Relaxed structures: P-4m2 InGaP2(100) [zincblende (110)] on P63/mmc WSe2(0001)

4 cells of InGaP2(100) on 10 of WSe2(0001), with [001] along [1-100]; the film is strained by +3.5% and +0.1% in the plane and −0.6% along its normal. The learned potential PET-MAD placed the film on the substrate, for up to three pairs of terminations. DFT then relaxed up to 6 Å on each side of the interface, with the rest of the substrate held and the rest of the film rigid, and the same atoms of each slab alone.

The interface (24 Ga, 24 In, 48 P, 80 Se and 40 W atoms), relaxed in r2SCAN+rVV10:
216
Lattice="0 5.7146 0 -16.4966 0 0 0 0 61.44" pbc="T T F"
Se -14.841 0.946 6.57
Se -11.541 0.946 6.57
Se -8.242 0.946 6.57
Se -4.942 0.946 6.57
Se -1.643 0.946 6.57
Se -16.49 3.803 6.57
Se -13.191 3.803 6.57
Se -9.892 3.803 6.57
Se -6.592 3.803 6.57
Se -3.293 3.803 6.57
W -16.493 1.898 8.233
W -13.194 1.898 8.233
W -9.894 1.898 8.233
W -6.595 1.898 8.233
W -3.296 1.898 8.233
W -14.843 4.755 8.233
W -11.544 4.755 8.233
W -8.245 4.755 8.233
W -4.945 4.755 8.233
W -1.646 4.755 8.233
Se -14.843 0.945 9.894
Se -11.544 0.945 9.894
Se -8.245 0.945 9.894
Se -4.945 0.945 9.894
Se -1.646 0.945 9.894
Se -16.493 3.803 9.894
Se -13.193 3.803 9.894
Se -9.894 3.803 9.894
Se -6.595 3.803 9.894
Se -3.296 3.803 9.894
Se -13.197 1.905 13.21
Se -9.898 1.905 13.21
Se -6.599 1.905 13.21
Se -3.299 1.905 13.21
Se 0 1.905 13.21
Se -14.847 4.762 13.21
Se -11.548 4.762 13.21
Se -8.248 4.762 13.21
Se -4.949 4.762 13.21
Se -1.65 4.762 13.21
W -14.847 0.952 14.876
W -11.548 0.952 14.876
W -8.248 0.952 14.876
W -4.949 0.952 14.876
W -1.65 0.952 14.876
W -13.197 3.81 14.876
W -9.898 3.81 14.876
W -6.599 3.81 14.876
W -3.299 3.81 14.876
W 0 3.81 14.876
Se -13.197 1.905 16.542
Se -9.898 1.905 16.542
Se -6.599 1.905 16.542
Se -3.299 1.905 16.542
Se 0 1.905 16.542
Se -14.847 4.762 16.542
Se -11.548 4.762 16.542
Se -8.248 4.762 16.542
Se -4.949 4.762 16.542
Se -1.65 4.762 16.542
Se -14.847 0.952 19.751
Se -11.548 0.952 19.751
Se -8.248 0.952 19.751
Se -4.949 0.952 19.751
Se -1.65 0.952 19.751
Se -13.197 3.81 19.751
Se -9.898 3.81 19.751
Se -6.599 3.81 19.751
Se -3.299 3.81 19.751
Se 0 3.81 19.751
W -13.197 1.905 21.418
W -9.898 1.905 21.418
W -6.599 1.905 21.418
W -3.299 1.905 21.418
W 0 1.905 21.418
W -14.847 4.762 21.418
W -11.548 4.762 21.418
W -8.248 4.762 21.418
W -4.949 4.762 21.418
W -1.65 4.762 21.418
Se -14.847 0.952 23.084
Se -11.548 0.952 23.084
Se -8.248 0.952 23.084
Se -4.949 0.952 23.084
Se -1.65 0.952 23.084
Se -13.197 3.81 23.084
Se -9.898 3.81 23.084
Se -6.599 3.81 23.084
Se -3.299 3.81 23.084
Se 0 3.81 23.084
Se -13.202 1.887 26.335
Se -9.899 1.892 26.344
Se -0.009 1.892 26.344
Se -6.601 1.901 26.358
Se -3.306 1.901 26.358
Se -14.854 4.729 26.359
Se -11.55 4.73 26.359
Se -8.249 4.746 26.366
Se -1.659 4.746 26.366
Se -4.954 4.755 26.37
W -14.851 0.932 27.999
W -11.553 0.932 27.999
W -8.254 0.947 28.018
W -1.653 0.946 28.017
W -4.954 0.956 28.028
W -13.202 3.776 28.027
W -9.899 3.784 28.03
W -6.601 3.796 28.036
W -3.306 3.796 28.036
W -0.009 3.783 28.03
Se -16.487 1.872 29.68
Se -13.202 1.861 29.666
Se -9.917 1.873 29.681
Se -6.611 1.89 29.702
Se -3.296 1.89 29.702
Se -14.854 4.748 29.688
Se -11.549 4.749 29.688
Se -8.25 4.763 29.691
Se -4.954 4.771 29.692
Se -1.657 4.763 29.692
P -13.182 3.106 32.801
P -9.041 3.101 32.781
P -4.931 3.092 32.759
P -0.825 3.098 32.779
In -15.252 4.438 33.211
In -11.112 4.438 33.215
In -6.985 4.439 33.243
In -2.878 4.439 33.241
P -15.242 0.66 34.812
P -11.116 0.661 34.814
P -6.993 0.671 34.821
P -2.869 0.67 34.82
Ga -13.179 1.946 34.841
Ga -9.062 1.951 34.836
Ga -4.93 1.953 34.828
Ga -0.799 1.95 34.834
P -13.18 3.255 36.846
P -9.056 3.259 36.844
P -4.93 3.259 36.84
P -0.805 3.257 36.843
In -15.24 4.781 36.83
In -11.118 4.781 36.831
In -6.993 4.782 36.834
In -2.867 4.782 36.833
P -15.241 0.648 38.814
P -11.117 0.648 38.814
P -6.992 0.648 38.814
P -2.868 0.648 38.814
Ga -13.179 1.931 38.814
Ga -9.055 1.931 38.814
Ga -4.93 1.931 38.814
Ga -0.806 1.931 38.814
P -13.179 3.269 40.794
P -9.055 3.269 40.794
P -4.931 3.269 40.794
P -0.807 3.269 40.794
In -15.241 4.781 40.794
In -11.117 4.781 40.794
In -6.993 4.781 40.794
In -2.869 4.781 40.794
P -15.241 0.648 42.773
P -11.117 0.648 42.773
P -6.992 0.648 42.773
P -2.868 0.648 42.773
Ga -13.179 1.931 42.774
Ga -9.055 1.931 42.774
Ga -4.93 1.931 42.774
Ga -0.806 1.931 42.774
P -13.179 3.269 44.753
P -9.055 3.269 44.753
P -4.931 3.269 44.753
P -0.807 3.269 44.753
In -15.241 4.781 44.753
In -11.117 4.781 44.753
In -6.993 4.781 44.753
In -2.869 4.781 44.753
P -15.241 0.648 46.733
P -11.117 0.648 46.733
P -6.992 0.648 46.733
P -2.868 0.648 46.733
Ga -13.179 1.931 46.733
Ga -9.055 1.931 46.733
Ga -4.93 1.931 46.733
Ga -0.806 1.931 46.733
P -13.179 3.269 48.713
P -9.055 3.269 48.713
P -4.931 3.269 48.713
P -0.807 3.269 48.713
In -15.241 4.781 48.713
In -11.117 4.781 48.713
In -6.993 4.781 48.713
In -2.869 4.781 48.713
P -15.239 0.622 50.72
P -11.115 0.622 50.72
P -6.99 0.622 50.72
P -2.866 0.622 50.72
Ga -13.176 1.915 50.661
Ga -9.052 1.915 50.661
Ga -4.928 1.915 50.661
Ga -0.804 1.915 50.661
P -13.179 3.287 52.623
P -9.055 3.287 52.623
P -4.931 3.287 52.623
P -0.806 3.287 52.623
In -15.239 4.791 52.779
In -11.115 4.791 52.779
In -6.991 4.791 52.779
In -2.867 4.791 52.779
Ga -13.182 1.572 54.219
Ga -9.058 1.572 54.219
Ga -4.934 1.572 54.219
Ga -0.81 1.572 54.219
P -15.245 0.542 54.89
P -11.121 0.542 54.89
P -6.997 0.542 54.89
P -2.873 0.542 54.89

The strained slab of P-4m2 InGaP2(100) [zincblende (110)] alone (24 Ga, 24 In and 48 P atoms), relaxed in r2SCAN+rVV10:
96
Lattice="0 5.7146 0 -16.4966 0 0 0 0 35.84" pbc="T T F"
P -13.181 3.066 6.848
P -9.057 3.066 6.848
P -4.933 3.066 6.848
P -0.809 3.066 6.848
In -15.243 4.377 7.386
In -11.119 4.377 7.386
In -6.995 4.377 7.386
In -2.871 4.377 7.386
P -15.24 0.636 8.934
P -11.116 0.636 8.934
P -6.992 0.636 8.934
P -2.868 0.636 8.934
Ga -13.178 1.924 8.919
Ga -9.054 1.924 8.919
Ga -4.93 1.924 8.919
Ga -0.806 1.924 8.919
P -13.179 3.234 10.941
P -9.054 3.234 10.941
P -4.93 3.234 10.941
P -0.806 3.234 10.941
In -15.241 4.761 10.953
In -11.117 4.761 10.953
In -6.992 4.761 10.953
In -2.868 4.761 10.953
P -15.24 0.637 12.923
P -11.116 0.637 12.923
P -6.992 0.637 12.923
P -2.868 0.637 12.923
Ga -13.178 1.92 12.923
Ga -9.054 1.92 12.923
Ga -4.93 1.92 12.923
Ga -0.806 1.92 12.923
P -13.179 3.257 14.903
P -9.055 3.257 14.903
P -4.931 3.257 14.903
P -0.806 3.257 14.903
In -15.241 4.77 14.902
In -11.117 4.77 14.902
In -6.992 4.77 14.902
In -2.868 4.77 14.902
P -15.24 0.637 16.882
P -11.116 0.637 16.882
P -6.992 0.637 16.882
P -2.868 0.637 16.882
Ga -13.178 1.92 16.882
Ga -9.054 1.92 16.882
Ga -4.93 1.92 16.882
Ga -0.806 1.92 16.882
P -13.179 3.257 18.862
P -9.055 3.257 18.862
P -4.931 3.257 18.862
P -0.806 3.257 18.862
In -15.241 4.77 18.862
In -11.117 4.77 18.862
In -6.992 4.77 18.862
In -2.868 4.77 18.862
P -15.24 0.637 20.842
P -11.116 0.637 20.842
P -6.992 0.637 20.842
P -2.868 0.637 20.842
Ga -13.178 1.92 20.842
Ga -9.054 1.92 20.842
Ga -4.93 1.92 20.842
Ga -0.806 1.92 20.842
P -13.179 3.257 22.822
P -9.055 3.257 22.822
P -4.931 3.257 22.822
P -0.806 3.257 22.822
In -15.241 4.77 22.821
In -11.117 4.77 22.821
In -6.992 4.77 22.821
In -2.868 4.77 22.821
P -15.238 0.611 24.829
P -11.114 0.611 24.829
P -6.99 0.611 24.829
P -2.866 0.611 24.829
Ga -13.176 1.904 24.769
Ga -9.052 1.904 24.769
Ga -4.927 1.904 24.769
Ga -0.803 1.904 24.769
P -13.179 3.276 26.732
P -9.055 3.276 26.732
P -4.93 3.276 26.732
P -0.806 3.276 26.732
In -15.239 4.779 26.887
In -11.115 4.779 26.887
In -6.991 4.779 26.887
In -2.866 4.779 26.887
Ga -13.182 1.561 28.327
Ga -9.058 1.561 28.327
Ga -4.934 1.561 28.327
Ga -0.809 1.561 28.327
P -15.245 0.531 28.998
P -11.121 0.531 28.998
P -6.997 0.531 28.998
P -2.873 0.531 28.998

The interface (24 Ga, 24 In, 48 P, 80 Se and 40 W atoms), relaxed in r2SCAN+rVV10:
216
Lattice="0 5.7146 0 -16.4966 0 0 0 0 61.44" pbc="T T F"
Se -14.841 0.946 6.582
Se -11.541 0.946 6.582
Se -8.242 0.946 6.582
Se -4.942 0.946 6.582
Se -1.643 0.946 6.582
Se -16.49 3.803 6.582
Se -13.191 3.803 6.582
Se -9.892 3.803 6.582
Se -6.592 3.803 6.582
Se -3.293 3.803 6.582
W -16.493 1.898 8.246
W -13.194 1.898 8.246
W -9.894 1.898 8.246
W -6.595 1.898 8.246
W -3.296 1.898 8.246
W -14.843 4.755 8.246
W -11.544 4.755 8.246
W -8.245 4.755 8.246
W -4.945 4.755 8.246
W -1.646 4.755 8.246
Se -14.843 0.945 9.906
Se -11.544 0.945 9.906
Se -8.245 0.945 9.906
Se -4.945 0.945 9.906
Se -1.646 0.945 9.906
Se -16.493 3.803 9.906
Se -13.193 3.803 9.906
Se -9.894 3.803 9.906
Se -6.595 3.803 9.906
Se -3.296 3.803 9.906
Se -13.197 1.905 13.222
Se -9.898 1.905 13.222
Se -6.599 1.905 13.222
Se -3.299 1.905 13.222
Se 0 1.905 13.222
Se -14.847 4.762 13.222
Se -11.548 4.762 13.222
Se -8.248 4.762 13.222
Se -4.949 4.762 13.222
Se -1.65 4.762 13.222
W -14.847 0.952 14.888
W -11.548 0.952 14.888
W -8.248 0.952 14.888
W -4.949 0.952 14.888
W -1.65 0.952 14.888
W -13.197 3.81 14.888
W -9.898 3.81 14.888
W -6.599 3.81 14.888
W -3.299 3.81 14.888
W 0 3.81 14.888
Se -13.197 1.905 16.555
Se -9.898 1.905 16.555
Se -6.599 1.905 16.555
Se -3.299 1.905 16.555
Se 0 1.905 16.555
Se -14.847 4.762 16.555
Se -11.548 4.762 16.555
Se -8.248 4.762 16.555
Se -4.949 4.762 16.555
Se -1.65 4.762 16.555
Se -14.847 0.952 19.764
Se -11.548 0.952 19.764
Se -8.248 0.952 19.764
Se -4.949 0.952 19.764
Se -1.65 0.952 19.764
Se -13.197 3.81 19.764
Se -9.898 3.81 19.764
Se -6.599 3.81 19.764
Se -3.299 3.81 19.764
Se 0 3.81 19.764
W -13.197 1.905 21.43
W -9.898 1.905 21.43
W -6.599 1.905 21.43
W -3.299 1.905 21.43
W 0 1.905 21.43
W -14.847 4.762 21.43
W -11.548 4.762 21.43
W -8.248 4.762 21.43
W -4.949 4.762 21.43
W -1.65 4.762 21.43
Se -14.847 0.952 23.096
Se -11.548 0.952 23.096
Se -8.248 0.952 23.096
Se -4.949 0.952 23.096
Se -1.65 0.952 23.096
Se -13.197 3.81 23.096
Se -9.898 3.81 23.096
Se -6.599 3.81 23.096
Se -3.299 3.81 23.096
Se 0 3.81 23.096
Se -9.892 -0.001 26.333
Se -6.596 0.008 26.337
Se -14.844 2.851 26.308
Se -11.541 2.858 26.317
Se -8.244 2.868 26.328
Se -4.948 2.866 26.327
Se -1.65 2.856 26.315
Se -13.192 5.696 26.325
Se -3.3 5.711 26.331
Se 0.001 5.694 26.324
W -16.493 1.893 27.966
W -13.195 1.895 27.968
W -9.896 1.912 27.986
W -6.596 1.921 27.993
W -3.296 1.909 27.983
W -14.844 4.745 27.991
W -11.542 4.753 27.995
W -8.244 4.765 28
W -4.947 4.764 27.999
W -1.649 4.751 27.994
Se -14.846 2.828 29.631
Se -11.559 2.841 29.646
Se -1.633 2.838 29.642
Se -9.894 0.013 29.655
Se -6.596 0.021 29.654
Se -3.298 0.011 29.654
Se -8.252 2.859 29.666
Se -4.937 2.857 29.663
Se -13.193 5.712 29.654
Se 0.002 5.71 29.653
P -6.532 4.162 32.74
P -14.777 4.187 32.764
P -10.645 4.172 32.75
P -2.417 4.175 32.752
Ga -12.71 5.194 33.407
Ga -8.588 5.189 33.413
Ga -4.476 5.19 33.411
Ga -0.35 5.194 33.405
In -14.778 2.702 34.846
In -10.654 2.703 34.849
In -6.529 2.703 34.849
In -2.405 2.703 34.847
P -12.713 1.202 34.997
P -8.59 1.2 34.998
P -4.469 1.2 34.998
P -0.345 1.202 34.996
P -14.777 4.25 36.902
P -10.652 4.251 36.903
P -6.528 4.251 36.903
P -2.405 4.25 36.902
Ga -12.715 5.54 36.961
Ga -8.59 5.54 36.963
Ga -4.466 5.539 36.962
Ga -0.342 5.54 36.96
P -12.715 1.177 38.912
P -8.591 1.177 38.912
P -4.467 1.177 38.912
P -0.343 1.177 38.912
In -14.777 2.69 38.912
In -10.653 2.69 38.912
In -6.529 2.69 38.912
In -2.405 2.69 38.912
P -14.777 4.272 40.892
P -10.652 4.272 40.892
P -6.528 4.272 40.892
P -2.404 4.272 40.892
Ga -12.715 5.554 40.892
Ga -8.59 5.554 40.892
Ga -4.466 5.554 40.892
Ga -0.342 5.554 40.892
P -12.715 1.177 42.872
P -8.591 1.177 42.872
P -4.467 1.177 42.872
P -0.343 1.177 42.872
In -14.777 2.69 42.871
In -10.653 2.69 42.871
In -6.529 2.69 42.871
In -2.405 2.69 42.871
P -14.777 4.272 44.851
P -10.652 4.272 44.851
P -6.528 4.272 44.851
P -2.404 4.272 44.851
Ga -12.715 5.554 44.852
Ga -8.59 5.554 44.852
Ga -4.466 5.554 44.852
Ga -0.342 5.554 44.852
P -12.715 1.177 46.831
P -8.591 1.177 46.831
P -4.467 1.177 46.831
P -0.343 1.177 46.831
In -14.777 2.69 46.831
In -10.653 2.69 46.831
In -6.529 2.69 46.831
In -2.405 2.69 46.831
P -14.777 4.272 48.811
P -10.652 4.272 48.811
P -6.528 4.272 48.811
P -2.404 4.272 48.811
Ga -12.715 5.554 48.811
Ga -8.59 5.554 48.811
Ga -4.466 5.554 48.811
Ga -0.342 5.554 48.811
P -12.715 1.148 50.795
P -8.591 1.148 50.795
P -4.467 1.148 50.795
P -0.343 1.148 50.795
In -14.776 2.679 50.769
In -10.652 2.679 50.769
In -6.527 2.679 50.769
In -2.403 2.679 50.769
P -14.776 4.259 52.797
P -10.652 4.259 52.797
P -6.527 4.259 52.797
P -2.403 4.259 52.797
Ga -12.713 5.543 52.81
Ga -8.588 5.543 52.81
Ga -4.464 5.543 52.81
Ga -0.34 5.543 52.81
In -14.784 2.29 54.347
In -10.66 2.29 54.347
In -6.536 2.29 54.347
In -2.412 2.29 54.347
P -12.721 0.982 54.893
P -8.597 0.982 54.893
P -4.473 0.982 54.893
P -0.349 0.982 54.893

The strained slab of P-4m2 InGaP2(100) [zincblende (110)] alone (24 Ga, 24 In and 48 P atoms), relaxed in r2SCAN+rVV10:
96
Lattice="0 5.7146 0 -16.4966 0 0 0 0 35.84" pbc="T T F"
P -14.778 4.157 6.835
P -10.653 4.156 6.835
P -6.53 4.154 6.833
P -2.406 4.155 6.834
Ga -12.716 5.164 7.528
Ga -8.591 5.164 7.527
Ga -4.468 5.163 7.527
Ga -0.345 5.164 7.528
In -14.777 2.691 8.944
In -10.653 2.691 8.943
In -6.529 2.69 8.942
In -2.405 2.69 8.943
P -12.715 1.185 9.108
P -8.591 1.185 9.107
P -4.467 1.185 9.108
P -0.343 1.185 9.108
P -14.777 4.236 11.007
P -10.652 4.236 11.007
P -6.528 4.235 11.006
P -2.404 4.236 11.006
Ga -12.714 5.526 11.072
Ga -8.59 5.526 11.071
Ga -4.466 5.526 11.071
Ga -0.343 5.526 11.071
P -12.715 1.163 13.019
P -8.591 1.163 13.019
P -4.467 1.163 13.019
P -0.343 1.163 13.019
In -14.777 2.676 13.019
In -10.653 2.676 13.019
In -6.529 2.676 13.019
In -2.405 2.676 13.019
P -14.777 4.257 14.999
P -10.653 4.257 14.999
P -6.529 4.257 14.999
P -2.405 4.257 14.999
Ga -12.715 5.54 14.999
Ga -8.591 5.54 14.999
Ga -4.467 5.54 14.999
Ga -0.343 5.54 14.999
P -12.715 1.163 16.979
P -8.591 1.163 16.979
P -4.467 1.163 16.979
P -0.343 1.163 16.979
In -14.777 2.676 16.978
In -10.653 2.676 16.978
In -6.529 2.676 16.978
In -2.405 2.676 16.978
P -14.777 4.257 18.958
P -10.653 4.257 18.958
P -6.529 4.257 18.958
P -2.405 4.257 18.958
Ga -12.715 5.54 18.958
Ga -8.591 5.54 18.958
Ga -4.467 5.54 18.958
Ga -0.343 5.54 18.958
P -12.715 1.163 20.938
P -8.591 1.163 20.938
P -4.467 1.163 20.938
P -0.343 1.163 20.938
In -14.777 2.676 20.938
In -10.653 2.676 20.938
In -6.529 2.676 20.938
In -2.405 2.676 20.938
P -14.777 4.257 22.918
P -10.653 4.257 22.918
P -6.529 4.257 22.918
P -2.405 4.257 22.918
Ga -12.715 5.54 22.918
Ga -8.591 5.54 22.918
Ga -4.467 5.54 22.918
Ga -0.343 5.54 22.918
P -12.715 1.133 24.902
P -8.591 1.133 24.902
P -4.467 1.133 24.902
P -0.343 1.133 24.902
In -14.776 2.665 24.876
In -10.652 2.665 24.876
In -6.528 2.665 24.876
In -2.404 2.665 24.876
P -14.776 4.245 26.904
P -10.652 4.245 26.904
P -6.528 4.245 26.904
P -2.404 4.245 26.904
Ga -12.713 5.529 26.917
Ga -8.589 5.529 26.917
Ga -4.465 5.529 26.917
Ga -0.341 5.529 26.917
In -14.785 2.276 28.454
In -10.661 2.276 28.454
In -6.536 2.276 28.454
In -2.412 2.276 28.454
P -12.722 0.967 29
P -8.597 0.967 29
P -4.473 0.967 29
P -0.349 0.967 29
